Relaxed structures from a DFT study of these cases, among others:
- a bilayer of WSSe (Se-W-S from the bottom) on MoSSe (S-Mo-Se from the bottom) in AbA BaB stacking; sites lettered from the bottom, anions in capitals, strained to a common lattice
- a bilayer of WSSe (Se-W-S from the bottom) on MoSSe (S-Mo-Se from the bottom) in AbA CbC stacking; sites lettered from the bottom, anions in capitals, strained to a common lattice
- a bilayer of WSSe (Se-W-S from the bottom) on MoSSe (S-Mo-Se from the bottom) midway between AbA BaB and AbA CbC stacking; sites lettered from the bottom, anions in capitals, strained to a common lattice
- a bilayer of WSSe (Se-W-S from the bottom) on MoSSe (S-Mo-Se from the bottom) in AbA AcA stacking; sites lettered from the bottom, anions in capitals, strained to a common lattice
- a bilayer of WSSe (Se-W-S from the bottom) on MoSSe (S-Mo-Se from the bottom) sliding from AbA BaB to AbA CbC stacking; sites lettered from the bottom, anions in capitals, strained to a common lattice
- a bilayer of WSSe (Se-W-S from the bottom) on MoSSe (S-Mo-Se from the bottom) with its upper layer shifted 1/6 of the cell's long diagonal from AbA AcA stacking; sites lettered from the bottom, anions in capitals, strained to a common lattice
- a bilayer of WSSe (Se-W-S from the bottom) on MoSSe (S-Mo-Se from the bottom) with its upper layer shifted 5/12 of the cell's long diagonal from AbA AcA stacking; sites lettered from the bottom, anions in capitals, strained to a common lattice
- a bilayer of WSSe (Se-W-S from the bottom) on MoSSe (S-Mo-Se from the bottom) with its upper layer shifted 7/12 of the cell's long diagonal from AbA AcA stacking; sites lettered from the bottom, anions in capitals, strained to a common lattice

They can include metastable forms, forms that only their symmetry keeps from distorting, and reference structures, such as a clean host or a free molecule. Many lattices were held, and may come from another functional.

A free-standing sheet (1 Mo, 2 S, 2 Se and 1 W atoms), relaxed in r2SCAN+rVV10:
6
Lattice="2.8026 -1.6181 0 2.8026 1.6181 0 0 0 24" pbc="T T F"
S 0 0 6.846
Mo 1.868 0 8.372
Se 0 0 10.067
Se 0 0 13.92
W 3.737 0 15.622
S 0 0 17.154

A free-standing sheet (1 Mo, 2 S, 2 Se and 1 W atoms), relaxed in r2SCAN+rVV10 with the layers' lateral shift held:
6
Lattice="2.8026 -1.6181 0 2.8026 1.6181 0 0 0 24" pbc="T T F"
S 0.002 0 6.963
Mo 1.869 0 8.488
Se 5.603 0 10.183
Se 0.936 0 13.804
W 4.671 0 15.505
S 0.932 0 17.038

A free-standing sheet (1 Mo, 2 S, 2 Se and 1 W atoms), relaxed in r2SCAN+rVV10:
6
Lattice="2.8026 -1.6181 0 2.8026 1.6181 0 0 0 24" pbc="T T F"
S 0 0 7.127
Mo 1.868 0 8.652
Se 0 0 10.347
Se 1.868 0 13.639
W 0 0 15.341
S 1.868 0 16.873

A free-standing sheet (1 Mo, 2 S, 2 Se and 1 W atoms), relaxed in r2SCAN+rVV10 with the layers' lateral shift held:
6
Lattice="2.8026 -1.6181 0 2.8026 1.6181 0 0 0 24" pbc="T T F"
S 5.604 0 7.094
Mo 1.868 0 8.62
Se 0.001 0 10.315
Se 2.334 0 13.672
W 0.467 0 15.374
S 2.337 0 16.906

A free-standing sheet (1 Mo, 2 S, 2 Se and 1 W atoms), relaxed in r2SCAN+rVV10 with the layers' lateral shift held:
6
Lattice="2.8026 -1.6181 0 2.8026 1.6181 0 0 0 24" pbc="T T F"
S 5.604 0 7.052
Mo 1.869 0 8.577
Se 0.001 0 10.272
Se 2.802 0 13.715
W 0.934 0 15.416
S 2.803 0 16.949

A free-standing sheet (1 Mo, 2 S, 2 Se and 1 W atoms), relaxed in r2SCAN+rVV10 with the layers' lateral shift held:
6
Lattice="2.8026 -1.6181 0 2.8026 1.6181 0 0 0 24" pbc="T T F"
S 0 0 7.046
Mo 1.869 0 8.572
Se 0 0 10.267
Se 3.27 0 13.72
W 1.401 0 15.422
S 3.269 0 16.954

A free-standing sheet (1 Mo, 2 S, 2 Se and 1 W atoms), relaxed in r2SCAN+rVV10:
6
Lattice="2.8026 -1.6181 0 2.8026 1.6181 0 0 0 24" pbc="T T F"
S 0 0 7.06
Mo 1.868 0 8.586
Se 0 0 10.28
Se 3.737 0 13.706
W 1.868 0 15.408
S 3.737 0 16.94

A free-standing sheet (1 Mo, 2 S, 2 Se and 1 W atoms), relaxed in r2SCAN+rVV10 with the layers' lateral shift held:
6
Lattice="2.8026 -1.6181 0 2.8026 1.6181 0 0 0 24" pbc="T T F"
S 5.603 0 6.945
Mo 1.868 0 8.47
Se 0.002 0 10.165
Se 4.669 0 13.821
W 2.803 0 15.523
S 4.673 0 17.055

A free-standing sheet (1 Mo, 2 S, 2 Se and 1 W atoms), relaxed in rev-vdW-DF2:
6
Lattice="2.7979 -1.6154 0 2.7979 1.6154 0 0 0 24" pbc="T T F"
S 0 0 6.859
Mo 1.865 0 8.395
Se 0 0 10.108
Se 0 0 13.873
W 3.731 0 15.596
S 0 0 17.142

A free-standing sheet (1 Mo, 2 S, 2 Se and 1 W atoms), relaxed in rev-vdW-DF2 with the layers' lateral shift held:
6
Lattice="2.7979 -1.6154 0 2.7979 1.6154 0 0 0 24" pbc="T T F"
S 0.002 0 6.969
Mo 1.865 0 8.504
Se 5.593 0 10.218
Se 0.935 0 13.763
W 4.663 0 15.486
S 0.93 0 17.032

A free-standing sheet (1 Mo, 2 S, 2 Se and 1 W atoms), relaxed in rev-vdW-DF2:
6
Lattice="2.7979 -1.6154 0 2.7979 1.6154 0 0 0 24" pbc="T T F"
S 0 0 7.143
Mo 1.865 0 8.679
Se 0 0 10.393
Se 1.865 0 13.588
W 0 0 15.312
S 1.865 0 16.857

A free-standing sheet (1 Mo, 2 S, 2 Se and 1 W atoms), relaxed in rev-vdW-DF2 with the layers' lateral shift held:
6
Lattice="2.7979 -1.6154 0 2.7979 1.6154 0 0 0 24" pbc="T T F"
S 5.594 0 7.107
Mo 1.865 0 8.643
Se 0.002 0 10.357
Se 2.33 0 13.624
W 0.466 0 15.347
S 2.333 0 16.893

A free-standing sheet (1 Mo, 2 S, 2 Se and 1 W atoms), relaxed in rev-vdW-DF2 with the layers' lateral shift held:
6
Lattice="2.7979 -1.6154 0 2.7979 1.6154 0 0 0 24" pbc="T T F"
S 5.595 0 7.058
Mo 1.865 0 8.594
Se 0.001 0 10.307
Se 2.797 0 13.674
W 0.932 0 15.397
S 2.799 0 16.943

A free-standing sheet (1 Mo, 2 S, 2 Se and 1 W atoms), relaxed in rev-vdW-DF2 with the layers' lateral shift held:
6
Lattice="2.7979 -1.6154 0 2.7979 1.6154 0 0 0 24" pbc="T T F"
S 0 0 7.052
Mo 1.865 0 8.588
Se 0 0 10.301
Se 3.264 0 13.679
W 1.399 0 15.402
S 3.264 0 16.948

A free-standing sheet (1 Mo, 2 S, 2 Se and 1 W atoms), relaxed in rev-vdW-DF2:
6
Lattice="2.7979 -1.6154 0 2.7979 1.6154 0 0 0 24" pbc="T T F"
S 0 0 7.066
Mo 1.865 0 8.602
Se 0 0 10.315
Se 3.731 0 13.666
W 1.865 0 15.388
S 3.731 0 16.935

A free-standing sheet (1 Mo, 2 S, 2 Se and 1 W atoms), relaxed in rev-vdW-DF2 with the layers' lateral shift held:
6
Lattice="2.7979 -1.6154 0 2.7979 1.6154 0 0 0 24" pbc="T T F"
S 5.594 0 6.95
Mo 1.865 0 8.486
Se 0.002 0 10.199
Se 4.662 0 13.782
W 2.798 0 15.505
S 4.665 0 17.051

A free-standing sheet (1 Mo, 2 S, 2 Se and 1 W atoms), relaxed in optB86b-vdW:
6
Lattice="2.796 -1.6143 0 2.796 1.6143 0 0 0 24" pbc="T T F"
S 0 0 6.854
Mo 1.864 0 8.391
Se 0 0 10.105
Se 0 0 13.876
W 3.728 0 15.599
S 0 0 17.146

A free-standing sheet (1 Mo, 2 S, 2 Se and 1 W atoms), relaxed in optB86b-vdW with the layers' lateral shift held:
6
Lattice="2.796 -1.6143 0 2.796 1.6143 0 0 0 24" pbc="T T F"
S 0.002 0 6.963
Mo 1.864 0 8.499
Se 5.589 0 10.213
Se 0.934 0 13.767
W 4.66 0 15.491
S 0.93 0 17.037

A free-standing sheet (1 Mo, 2 S, 2 Se and 1 W atoms), relaxed in optB86b-vdW:
6
Lattice="2.796 -1.6143 0 2.796 1.6143 0 0 0 24" pbc="T T F"
S 0 0 7.136
Mo 1.864 0 8.672
Se 0 0 10.387
Se 1.864 0 13.594
W 0 0 15.318
S 1.864 0 16.865

A free-standing sheet (1 Mo, 2 S, 2 Se and 1 W atoms), relaxed in optB86b-vdW with the layers' lateral shift held:
6
Lattice="2.796 -1.6143 0 2.796 1.6143 0 0 0 24" pbc="T T F"
S 5.59 0 7.1
Mo 1.864 0 8.637
Se 0.002 0 10.351
Se 2.329 0 13.629
W 0.466 0 15.353
S 2.331 0 16.9

A free-standing sheet (1 Mo, 2 S, 2 Se and 1 W atoms), relaxed in optB86b-vdW with the layers' lateral shift held:
6
Lattice="2.796 -1.6143 0 2.796 1.6143 0 0 0 24" pbc="T T F"
S 5.591 0 7.053
Mo 1.864 0 8.589
Se 0.001 0 10.303
Se 2.795 0 13.677
W 0.932 0 15.401
S 2.797 0 16.948

A free-standing sheet (1 Mo, 2 S, 2 Se and 1 W atoms), relaxed in optB86b-vdW with the layers' lateral shift held:
6
Lattice="2.796 -1.6143 0 2.796 1.6143 0 0 0 24" pbc="T T F"
S 0 0 7.045
Mo 1.864 0 8.582
Se 0 0 10.295
Se 3.262 0 13.685
W 1.398 0 15.408
S 3.262 0 16.955

A free-standing sheet (1 Mo, 2 S, 2 Se and 1 W atoms), relaxed in optB86b-vdW:
6
Lattice="2.796 -1.6143 0 2.796 1.6143 0 0 0 24" pbc="T T F"
S 0 0 7.058
Mo 1.864 0 8.595
Se 0 0 10.308
Se 3.728 0 13.673
W 1.864 0 15.395
S 3.728 0 16.942

A free-standing sheet (1 Mo, 2 S, 2 Se and 1 W atoms), relaxed in optB86b-vdW with the layers' lateral shift held:
6
Lattice="2.796 -1.6143 0 2.796 1.6143 0 0 0 24" pbc="T T F"
S 5.59 0 6.944
Mo 1.864 0 8.481
Se 0.002 0 10.195
Se 4.658 0 13.786
W 2.796 0 15.509
S 4.661 0 17.056

A free-standing sheet (1 Mo, 2 S, 2 Se and 1 W atoms), relaxed in LDA:
6
Lattice="2.7595 -1.5932 0 2.7595 1.5932 0 0 0 24" pbc="T T F"
S 0 0 6.886
Mo 1.84 0 8.407
Se 0 0 10.103
Se 0 0 13.874
W 3.679 0 15.582
S 0 0 17.114

A free-standing sheet (1 Mo, 2 S, 2 Se and 1 W atoms), relaxed in LDA with the layers' lateral shift held:
6
Lattice="2.7595 -1.5932 0 2.7595 1.5932 0 0 0 24" pbc="T T F"
S 0.002 0 7.017
Mo 1.84 0 8.538
Se 5.517 0 10.234
Se 0.921 0 13.743
W 4.599 0 15.451
S 0.918 0 16.983

A free-standing sheet (1 Mo, 2 S, 2 Se and 1 W atoms), relaxed in LDA:
6
Lattice="2.7595 -1.5932 0 2.7595 1.5932 0 0 0 24" pbc="T T F"
S 0 0 7.23
Mo 1.84 0 8.75
Se 0 0 10.448
Se 1.84 0 13.529
W 0 0 15.238
S 1.84 0 16.77

A free-standing sheet (1 Mo, 2 S, 2 Se and 1 W atoms), relaxed in LDA with the layers' lateral shift held:
6
Lattice="2.7595 -1.5932 0 2.7595 1.5932 0 0 0 24" pbc="T T F"
S 5.517 0 7.186
Mo 1.84 0 8.706
Se 0.002 0 10.404
Se 2.298 0 13.573
W 0.46 0 15.282
S 2.301 0 16.814

A free-standing sheet (1 Mo, 2 S, 2 Se and 1 W atoms), relaxed in LDA with the layers' lateral shift held:
6
Lattice="2.7595 -1.5932 0 2.7595 1.5932 0 0 0 24" pbc="T T F"
S 5.518 0 7.122
Mo 1.84 0 8.643
Se 0.001 0 10.34
Se 2.759 0 13.637
W 0.92 0 15.345
S 2.761 0 16.878

A free-standing sheet (1 Mo, 2 S, 2 Se and 1 W atoms), relaxed in LDA with the layers' lateral shift held:
6
Lattice="2.7595 -1.5932 0 2.7595 1.5932 0 0 0 24" pbc="T T F"
S 0 0 7.104
Mo 1.84 0 8.625
Se 0 0 10.321
Se 3.219 0 13.656
W 1.38 0 15.363
S 3.22 0 16.896

A free-standing sheet (1 Mo, 2 S, 2 Se and 1 W atoms), relaxed in LDA:
6
Lattice="2.7595 -1.5932 0 2.7595 1.5932 0 0 0 24" pbc="T T F"
S 0 0 7.116
Mo 1.84 0 8.637
Se 0 0 10.333
Se 3.679 0 13.644
W 1.84 0 15.352
S 3.679 0 16.884

A free-standing sheet (1 Mo, 2 S, 2 Se and 1 W atoms), relaxed in LDA with the layers' lateral shift held:
6
Lattice="2.7595 -1.5932 0 2.7595 1.5932 0 0 0 24" pbc="T T F"
S 5.518 0 6.986
Mo 1.84 0 8.507
Se 0.001 0 10.203
Se 4.598 0 13.774
W 2.759 0 15.481
S 4.6 0 17.014

A free-standing sheet (1 Mo, 2 S, 2 Se and 1 W atoms), relaxed in r2SCAN+rVV10 with the layers' lateral shift held:
6
Lattice="2.8026 -1.6181 0 2.8026 1.6181 0 0 0 24" pbc="T T F"
S 2.802 1.616 7.014
Mo 1.868 0 8.539
Se 2.803 -1.615 10.234
Se 2.802 0.402 13.753
W 0.934 0.405 15.454
S 2.803 0.407 16.986
